Relaxed structures from a DFT study of Mg on Sn's site in SnO2 (P42/mnm)

They can include metastable forms, forms that only their symmetry keeps from distorting, and reference structures, such as a clean host or a free molecule. Many lattices were held, and may come from another functional. Learned potentials proposed many of the starting structures, and made any amorphous part.

A supercell with the defect (1 Mg, 80 O and 39 Sn atoms, charge +1, net moment 3 μB), relaxed in HSE06:
120
Lattice="9.5191 -4.7596 -6.4013 -4.7596 -9.5191 6.4013 -9.5191 4.7596 -6.4013" pbc="T T T"
O 0.931 -0.967 -11.163
O 1.481 -3.328 -9.585
O -1.474 -1.444 -9.62
Sn 0.09 -0.092 -9.578
O -3.288 1.441 -9.628
O -3.853 -5.679 -8.002
O 3.874 -3.854 -7.999
O -0.905 -3.81 -8.005
Sn -2.37 -2.368 -7.988
Sn 2.411 -2.403 -7.997
O 0.953 -0.952 -7.96
O -3.832 -0.922 -8
O -5.673 0.923 -8.009
O -3.298 -7.996 -6.402
O -1.438 -6.175 -6.402
O 3.314 -6.235 -6.402
Sn -4.753 -4.756 -6.402
Sn 4.758 -4.784 -6.402
Sn 0.015 -4.748 -6.402
O -3.3 -3.295 -6.402
O 1.501 -3.334 -6.402
O 6.246 -3.33 -6.402
O -6.224 -1.456 -6.402
O -1.45 -1.445 -6.402
Sn -4.77 0.003 -6.402
O -8.053 1.435 -6.402
O -3.283 1.433 -6.401
O -5.681 -8.579 -4.809
O -0.917 -8.596 -4.812
O 3.84 -8.599 -4.798
Sn -7.22 -7.063 -4.807
Sn -2.374 -7.128 -4.824
Sn 2.369 -7.148 -4.802
O -3.853 -5.679 -4.801
O 0.925 -5.687 -4.803
O 5.735 -5.687 -4.82
O 3.874 -3.854 -4.804
O -5.706 -3.849 -4.811
O -0.905 -3.81 -4.798
Sn -7.144 -2.379 -4.8
Sn -2.371 -2.368 -4.815
Sn 2.411 -2.403 -4.806
O 0.953 -0.952 -4.843
O -8.606 -0.925 -4.791
O -3.832 -0.922 -4.803
O -5.673 0.923 -4.794
Sn -7.145 2.378 -4.796
Sn 7.097 -7.209 -4.749
O -1.439 -10.988 -3.189
Sn -0.018 -9.506 -3.216
Sn 4.737 -9.527 -3.188
O 1.453 -8.064 -3.199
O 6.2 -8.075 -3.162
O -3.332 -8.047 -3.223
O -6.223 -6.235 -3.219
O -1.471 -6.198 -3.209
O 3.317 -6.231 -3.207
Sn -4.782 -4.768 -3.214
Sn 0.007 -4.758 -3.21
Sn 4.766 -4.773 -3.196
Sn -9.537 -4.747 -3.186
O -8.066 -3.305 -3.203
O -3.319 -3.315 -3.239
O 1.481 -3.328 -3.218
O -6.202 -1.471 -3.195
O -10.99 -1.439 -3.193
O -1.474 -1.444 -3.183
Sn 0.09 -0.092 -3.225
Sn -9.512 0.001 -3.191
Sn -4.753 -0.014 -3.205
O -3.288 1.441 -3.175
Sn -2.422 -2.45 -1.652
Sn 2.299 -11.822 -1.595
O 0.886 -10.396 -1.587
O -5.66 -8.626 -1.63
O -0.956 -8.578 -1.618
O 3.813 -8.609 -1.591
Sn -7.129 -7.169 -1.606
Sn -2.399 -7.119 -1.611
Sn 2.375 -7.138 -1.602
O -8.583 -5.699 -1.61
O -3.844 -5.663 -1.606
O 0.913 -5.684 -1.611
O -10.436 -3.836 -1.589
O -5.679 -3.839 -1.604
O -0.911 -3.809 -1.587
Sn -11.893 -2.368 -1.578
Sn -7.15 -2.388 -1.6
Sn 2.374 -2.382 -1.606
O 0.93 -0.968 -1.64
O -8.594 -0.927 -1.599
O -3.784 -0.927 -1.582
O -1.429 -10.99 0
O 3.293 -10.986 0
Sn -4.756 -9.504 0
Sn -0.057 -9.46 0
O -3.31 -8.042 0
O 1.429 -8.039 0
O -6.204 -6.25 0
O -10.971 -6.23 0
O -1.468 -6.202 0
Mg -14.001 -4.797 0
Sn -9.511 -4.785 0
Sn -4.78 -4.769 0
Sn 0.016 -4.777 0
O -8.054 -3.321 0
O -3.291 -3.301 0
O -1.439 -1.387 0
O 0.886 -10.396 1.587
O -5.66 -8.626 1.629
O -0.956 -8.578 1.618
Sn -7.129 -7.169 1.606
Sn -2.398 -7.119 1.611
O -8.583 -5.698 1.609
O -3.844 -5.662 1.605
O -0.912 -3.809 1.586
O -1.439 -10.988 3.188
O -3.331 -8.048 3.223
O -6.223 -6.235 3.218
O -5.681 -8.579 4.808

A supercell with the defect (1 Mg, 80 O and 39 Sn atoms, charge +1, net moment 1 μB), relaxed in HSE06:
120
Lattice="9.5191 -4.7596 -6.4013 -4.7596 -9.5191 6.4013 -9.5191 4.7596 -6.4013" pbc="T T T"
O 0.925 -0.943 -11.21
O 1.466 -3.287 -9.62
O -1.426 -1.474 -9.625
O -3.318 1.467 -9.59
O -3.845 -5.712 -7.988
O -0.913 -3.859 -8.007
O 3.826 -3.823 -8.011
Sn -2.358 -2.402 -8.012
Sn 2.372 -2.352 -8.008
O -3.8 -0.944 -8.02
O 0.903 -0.896 -8.031
O -5.642 0.874 -7.989
O -3.319 -8.134 -6.403
O -1.467 -6.22 -6.402
O 3.297 -6.201 -6.402
Sn 0.024 -4.752 -6.402
Sn -4.773 -4.744 -6.402
Sn 4.754 -4.737 -6.402
Mg 9.245 -4.726 -6.402
O -3.289 -3.318 -6.401
O 1.447 -3.271 -6.402
O 6.215 -3.292 -6.402
O -6.186 -1.482 -6.402
O -1.446 -1.48 -6.402
Sn -4.699 -0.062 -6.402
Sn -0.001 -0.017 -6.402
O -8.05 1.465 -6.401
O -3.329 1.469 -6.401
O -5.687 -8.555 -4.763
O -0.974 -8.594 -4.821
O 3.837 -8.594 -4.803
Sn 7.135 -7.153 -4.825
Sn -7.131 -7.14 -4.796
Sn -2.336 -7.072 -4.75
Sn 2.393 -7.133 -4.802
O -3.846 -5.712 -4.815
O 0.923 -5.682 -4.798
O 5.679 -5.685 -4.813
O -0.913 -3.859 -4.796
O -5.671 -3.837 -4.791
O 3.827 -3.823 -4.792
Sn -7.132 -2.383 -4.8
Sn -2.358 -2.402 -4.79
Sn 2.372 -2.352 -4.795
O -8.571 -0.913 -4.811
O -3.8 -0.943 -4.783
O 0.903 -0.896 -4.772
O -5.642 0.874 -4.814
Sn -7.055 2.3 -4.807
O -1.469 -10.962 -3.227
Sn -0.005 -9.507 -3.197
Sn 4.754 -9.523 -3.21
Sn -4.848 -9.43 -3.177
O -3.284 -8.078 -3.22
O 6.233 -8.083 -3.209
O 1.445 -8.049 -3.208
O -6.238 -6.194 -3.184
O -1.438 -6.206 -3.163
O 3.309 -6.217 -3.199
Sn -4.765 -4.763 -3.192
Sn 0.024 -4.754 -3.188
Sn 4.781 -4.775 -3.216
Sn -9.523 -4.748 -3.206
O -8.074 -3.291 -3.195
O -3.286 -3.323 -3.193
O 1.466 -3.287 -3.183
O -6.21 -1.458 -3.203
O -1.426 -1.474 -3.178
O -10.957 -1.446 -3.24
Sn -9.495 0.006 -3.214
Sn -4.738 -0.016 -3.186
O -3.318 1.467 -3.212
Sn -11.853 -2.312 -1.653
Sn 2.388 -11.899 -1.606
O 0.915 -10.443 -1.608
O -5.711 -8.57 -1.559
O -0.926 -8.6 -1.599
O 3.848 -8.597 -1.611
Sn -2.387 -7.153 -1.587
Sn -7.169 -7.118 -1.595
Sn 2.387 -7.142 -1.602
O -8.63 -5.667 -1.598
O -3.852 -5.711 -1.605
O 0.948 -5.672 -1.591
O -10.491 -3.834 -1.582
O -5.682 -3.835 -1.599
O -0.904 -3.843 -1.601
Sn 2.464 -2.459 -1.595
Sn -7.127 -2.374 -1.6
Sn -2.384 -2.394 -1.577
O -8.597 -0.923 -1.604
O -3.84 -0.926 -1.589
O 0.924 -0.943 -1.594
O -1.474 -10.955 0
O 3.295 -10.955 0
Sn 0.012 -9.524 -0.001
O -3.308 -8.076 0
O 1.466 -8.064 0
O -11.002 -6.194 0
O -6.259 -6.188 0
O -1.458 -6.226 -0.001
Sn -4.772 -4.774 0
Sn -0.004 -4.765 0
Sn -9.515 -4.737 -0.001
O -8.07 -3.286 0
O -3.319 -3.348 0
O -1.461 -1.525 0
O 0.915 -10.444 1.607
O -5.711 -8.57 1.558
O -0.926 -8.6 1.598
Sn -2.387 -7.153 1.586
Sn -7.169 -7.118 1.595
O -8.631 -5.667 1.597
O -3.852 -5.711 1.604
O -0.905 -3.842 1.6
O -1.469 -10.962 3.227
Sn -4.847 -9.429 3.176
O -3.283 -8.078 3.218
O -6.238 -6.194 3.183
O -5.686 -8.553 4.763
